Relaxed crystal structures

GaGeTe (P63mc), relaxed in r2SCAN+D4:
{"group": "P6_3mc", "cell": {"a": 4.056, "c": 23.461}, "sites": [["Te", "2b", "1/3", "2/3", 0.4236], ["Te", "2b", "1/3", "2/3", 0.0759], ["Ga", "2a", 0, 0, 0.3701], ["Ge", "2a", 0, 0, 0.2667], ["Ge", "2b", "1/3", "2/3", 0.7329], ["Ga", "2b", "1/3", "2/3", 0.6295]]}

GaSiTe (P63mc), relaxed in r2SCAN+D4:
{"group": "P6_3mc", "cell": {"a": 3.984, "c": 23.378}, "sites": [["Te", "2b", "1/3", "2/3", 0.4229], ["Te", "2b", "1/3", "2/3", 0.0776], ["Ga", "2a", 0, 0, 0.3678], ["Si", "2a", 0, 0, 0.2657], ["Si", "2b", "1/3", "2/3", 0.7349], ["Ga", "2b", "1/3", "2/3", 0.6328]]}

GaSiSe (P63mc), relaxed in r2SCAN+D4:
{"group": "P6_3mc", "cell": {"a": 3.8, "c": 22.259}, "sites": [["Se", "2b", "1/3", "2/3", 0.4264], ["Se", "2b", "1/3", "2/3", 0.0752], ["Ga", "2a", 0, 0, 0.3758], ["Si", "2a", 0, 0, 0.2685], ["Si", "2b", "1/3", "2/3", 0.7331], ["Ga", "2b", "1/3", "2/3", 0.6258]]}

YGaI (P-3m1), relaxed in r2SCAN+D4:
{"group": "P-3m1", "cell": {"a": 4.164, "c": 11.57}, "sites": [["Y", "2c", 0, 0, 0.174], ["Ga", "2d", "1/3", "2/3", 0.9713], ["I", "2d", "1/3", "2/3", 0.347]]}

GaSeBr (P3m1), relaxed in r2SCAN+D4:
{"group": "P3m1", "cell": {"a": 3.816, "c": 6.549}, "sites": [["Se", "1a", 0, 0, 0.1], ["Ga", "1b", "1/3", "2/3", 0.2658], ["Br", "1b", "1/3", "2/3", 0.6123]]}

GaTeBr (P3m1), relaxed in r2SCAN+D4:
{"group": "P3m1", "cell": {"a": 4.098, "c": 6.709}, "sites": [["Te", "1a", 0, 0, 0.1], ["Ga", "1b", "1/3", "2/3", 0.2789], ["Br", "1b", "1/3", "2/3", 0.6197]]}

GaSeI (R3m), relaxed in r2SCAN+D4:
{"group": "R3m", "cell": {"a": 3.905, "c": 20.536}, "sites": [["Se", "3a", 0, 0, 0], ["Ga", "3a", 0, 0, 0.3852], ["I", "3a", 0, 0, 0.5055]]}

GaSCl (P3m1), relaxed in r2SCAN+D4:
{"group": "P3m1", "cell": {"a": 3.632, "c": 6.165}, "sites": [["S", "1a", 0, 0, 0.1], ["Ga", "1b", "1/3", "2/3", 0.2598], ["Cl", "1b", "1/3", "2/3", 0.6039]]}

GaSCl (P3c1), relaxed in r2SCAN+D4:
{"group": "P3c1", "cell": {"a": 9.606, "c": 12.769}, "sites": [["S", "2a", 0, 0, 0.05], ["S", "6d", 0.144, 0.4293, 0.0509], ["S", "6d", 0.4274, 0.2839, 0.0512], ["Ga", "2b", "1/3", "2/3", 0.1297], ["Ga", "6d", 0.4769, 0.0944, 0.1275], ["Ga", "6d", 0.7626, 0.9523, 0.1286], ["Cl", "2b", "1/3", "2/3", 0.2958], ["Cl", "6d", 0.478, 0.0935, 0.2934], ["Cl", "6d", 0.7634, 0.9528, 0.2947]]}

GaTeI (P21/c), relaxed in r2SCAN+D4:
{"group": "P2_1/c", "cell": {"a": 8.22, "b": 7.321, "c": 7.976, "beta": 116.99}, "sites": [["Ga", "4e", 0.0454, 0.1964, 0.4053], ["Te", "4e", 0.1615, 0.6455, 0.9198], ["I", "4e", 0.3373, 0.1264, 0.1024]]}
